Relaxed structures: P-3m1 Hf2N2S(01-11) on P42/mnm GeO2(100)

2 cells of Hf2N2S(01-11) on 4 of GeO2(100), with [11-2-3] along [01-2]; the film is strained by +1.5% and −1.7% in the plane and −0.1% along its normal. The learned potential PET-MAD placed the film on the substrate, for up to three pairs of terminations. DFT then relaxed up to 6 Å on each side of the interface, with the rest of the substrate held and the rest of the film rigid, and the same atoms of each slab alone.

The interface (32 Ge, 32 Hf, 32 N, 64 O and 16 S atoms), relaxed in r2SCAN+rVV10:
176
Lattice="5.7505 4.3996 0 -5.7505 4.3996 0 0 0 53.76" pbc="T T F"
O -0.001 1.603 6.988
O -2.876 6.002 6.988
O -0.001 6.002 6.988
O 2.874 6.002 6.988
Ge -1.438 2.125 7.96
Ge 1.437 2.125 7.96
Ge -1.438 6.524 7.96
Ge 1.437 6.524 7.96
O -2.875 3.203 8.731
O 0 3.203 8.731
O 2.875 3.203 8.731
O 0 7.603 8.731
O -4.313 5.323 9.345
O -1.438 5.323 9.345
O 1.437 5.323 9.345
O 4.313 5.323 9.345
Ge 0 0.002 10.159
Ge -2.875 4.402 10.159
Ge 0 4.402 10.159
Ge 2.875 4.402 10.159
O -4.312 3.545 11.004
O -1.437 3.545 11.004
O 1.438 3.545 11.004
O 4.313 3.545 11.004
O 0 1.345 11.511
O -2.875 5.744 11.511
O 0 5.744 11.511
O 2.875 5.744 11.511
Ge -1.438 2.2 12.362
Ge 1.438 2.2 12.362
Ge -1.438 6.599 12.362
Ge 1.438 6.599 12.362
O -2.875 3.055 13.218
O 0 3.055 13.218
O 2.875 3.055 13.218
O 0 7.455 13.218
O -4.313 5.255 13.706
O -1.438 5.255 13.706
O 1.438 5.255 13.706
O 4.313 5.255 13.706
Ge 0 0 14.562
Ge -2.875 4.4 14.562
Ge 0 4.4 14.562
Ge 2.875 4.4 14.562
O -4.313 3.544 15.417
O -1.438 3.544 15.417
O 1.438 3.544 15.417
O 4.313 3.544 15.417
O 0 1.344 15.906
O -2.875 5.744 15.906
O 0 5.744 15.906
O 2.875 5.744 15.906
Ge -1.438 2.2 16.761
Ge 1.438 2.2 16.761
Ge -1.438 6.599 16.761
Ge 1.438 6.599 16.761
O -2.875 3.055 17.617
O 0 3.055 17.617
O 2.875 3.055 17.617
O 0 7.455 17.617
O -4.313 5.255 18.105
O -1.438 5.255 18.105
O 1.438 5.255 18.105
O 4.313 5.255 18.105
Ge 0 0 18.961
Ge -2.875 4.4 18.961
Ge 0 4.4 18.961
Ge 2.875 4.4 18.961
O -4.309 3.547 19.809
O -1.445 3.543 19.808
O 1.451 3.524 19.808
O 4.303 3.526 19.792
O 0.01 1.318 20.307
O 0.015 5.732 20.333
O 2.849 5.776 20.313
O -2.878 5.69 20.357
Ge -1.465 2.209 21.148
Ge 1.44 2.137 21.175
Ge -1.424 6.58 21.155
Ge 1.446 6.682 21.191
O 0.015 3.078 21.893
O -0.041 7.55 21.936
O 2.896 3.057 21.98
O -2.872 3.137 22.089
O 4.306 5.294 22.44
O -1.393 5.408 22.632
O 1.45 5.407 22.571
O -4.352 5.29 22.752
Ge 0.088 4.289 23.225
Ge 2.857 4.381 23.266
Ge -0.064 8.691 23.4
Ge -2.794 4.441 23.606
O 1.503 3.544 24.074
O -1.217 3.642 24.19
O 0.802 7.53 24.377
O 4.153 4.3 24.517
N -3.157 4.654 25.399
N -0.277 2.176 25.95
Hf -1.245 3.937 26.414
Hf 1.315 7.39 26.422
Hf 1.645 1.898 26.451
S 1.548 4.689 26.593
S -1.318 6.752 26.594
Hf 4.292 5.119 26.699
N -2.535 2.574 27.261
N -5.155 4.627 27.352
N 1.98 2.231 28.494
N -0.914 4.379 28.466
Hf 1.022 3.983 29.201
S 3.842 4.574 29.247
Hf -1.802 6.16 29.18
S 0.911 6.719 29.342
Hf 0.816 0.686 29.415
Hf -2.108 2.894 29.382
N -0.152 2.446 30.132
N -3.003 4.641 30.128
N 1.37 4.362 31.249
N -1.505 6.561 31.249
Hf 3.318 3.916 31.979
Hf 0.443 6.116 31.979
S -2.559 2.276 32.077
S -5.435 4.476 32.077
Hf 0.187 2.836 32.175
Hf -2.688 5.035 32.175
N 2.135 2.39 32.906
N -0.741 4.589 32.906
N 3.625 4.304 34.031
N 0.75 6.504 34.031
Hf 2.698 6.059 34.761
Hf -0.177 8.258 34.761
S -0.304 2.218 34.86
S -3.179 4.418 34.86
Hf 2.442 2.778 34.957
Hf -0.433 4.978 34.957
N 1.515 4.532 35.688
N -1.361 6.732 35.688
N 3.005 6.447 36.814
N 0.13 8.646 36.814
Hf -0.797 1.602 37.543
Hf -3.672 3.802 37.543
S 1.951 2.161 37.642
S -0.924 4.361 37.642
Hf 1.822 4.921 37.74
Hf -1.053 7.121 37.74
N 3.77 4.475 38.47
N 0.895 6.675 38.47
N -0.49 1.99 39.596
N -3.365 4.19 39.596
Hf 1.458 1.544 40.326
Hf -1.417 3.744 40.326
S 1.331 4.303 40.424
S -1.544 6.503 40.424
Hf 4.078 4.864 40.522
Hf 1.202 7.063 40.522
N -2.601 2.218 41.253
N -5.476 4.417 41.253
N 1.765 1.908 42.374
N -1.11 4.108 42.374
Hf 0.839 3.672 43.045
Hf -2.036 5.871 43.045
S 3.611 4.255 43.161
S 0.736 6.455 43.161
Hf -2.284 2.599 43.348
Hf -5.159 4.799 43.348
N -0.326 2.172 44.071
N -3.202 4.372 44.071
N 1.221 4.123 45.025
N -1.654 6.323 45.025
Hf 3.146 3.667 45.746
Hf 0.271 5.866 45.746
Hf 0.104 2.678 46.092
Hf -2.771 4.878 46.092
S 2.953 6.354 46.153
S 0.078 8.554 46.153
N 2.065 2.253 46.756
N -0.811 4.453 46.756

The strained slab of P-3m1 Hf2N2S(01-11) alone (32 Hf, 32 N and 16 S atoms), relaxed in r2SCAN+rVV10:
80
Lattice="5.7505 4.3996 0 -5.7505 4.3996 0 0 0 34.56" pbc="T T F"
N -0.433 2.04 6.781
N -3.308 4.24 6.781
S 1.569 4.54 7.331
S -1.306 6.74 7.33
Hf 1.518 1.604 7.437
Hf -1.357 3.804 7.437
Hf 4.228 5.02 7.775
Hf 1.352 7.22 7.776
N -2.468 2.365 8.496
N -5.343 4.564 8.496
N 1.958 2.126 9.457
N -0.917 4.326 9.457
Hf 1.032 3.887 10.188
Hf -1.843 6.087 10.188
S 3.767 4.431 10.366
S 0.892 6.631 10.366
Hf 0.788 0.617 10.479
Hf -2.088 2.816 10.478
N -0.141 2.376 11.157
N -3.016 4.576 11.157
N 1.352 4.272 12.28
N -1.524 6.472 12.28
Hf 3.3 3.827 13.009
Hf 0.424 6.026 13.009
S -2.578 2.186 13.108
S -5.453 4.386 13.108
Hf 0.169 2.746 13.206
Hf -2.707 4.946 13.206
N 2.116 2.3 13.936
N -0.759 4.5 13.936
N 3.607 4.215 15.062
N 0.732 6.414 15.062
Hf 2.68 5.969 15.791
Hf -0.196 8.169 15.791
S -0.323 2.129 15.89
S -3.198 4.329 15.89
Hf 2.424 2.689 15.988
Hf -0.451 4.889 15.988
N 1.496 4.442 16.718
N -1.379 6.642 16.718
N 2.987 6.357 17.844
N 0.112 8.557 17.844
Hf -0.816 1.512 18.574
Hf -3.691 3.712 18.574
S 1.933 2.071 18.673
S -0.943 4.271 18.673
Hf 1.804 4.831 18.77
Hf -1.071 7.031 18.77
N 3.751 4.385 19.501
N 0.876 6.585 19.501
N -0.508 1.9 20.627
N -3.384 4.1 20.627
Hf 1.44 1.455 21.356
Hf -1.436 3.655 21.356
S 1.313 4.214 21.455
S -1.563 6.414 21.455
Hf 4.059 4.774 21.553
Hf 1.184 6.974 21.553
N -2.619 2.128 22.283
N -5.494 4.328 22.283
N 1.747 1.819 23.405
N -1.129 4.018 23.405
Hf 0.82 3.582 24.075
Hf -2.055 5.782 24.075
S 3.593 4.165 24.192
S 0.718 6.365 24.192
Hf -2.302 2.51 24.379
Hf -5.177 4.709 24.379
N -0.345 2.083 25.101
N -3.22 4.282 25.101
N 1.202 4.033 26.056
N -1.673 6.233 26.056
Hf 3.127 3.577 26.777
Hf 0.252 5.777 26.777
Hf 0.085 2.589 27.122
Hf -2.79 4.789 27.122
S 2.935 6.264 27.183
S 0.059 8.464 27.183
N 2.046 2.164 27.787
N -0.829 4.363 27.787
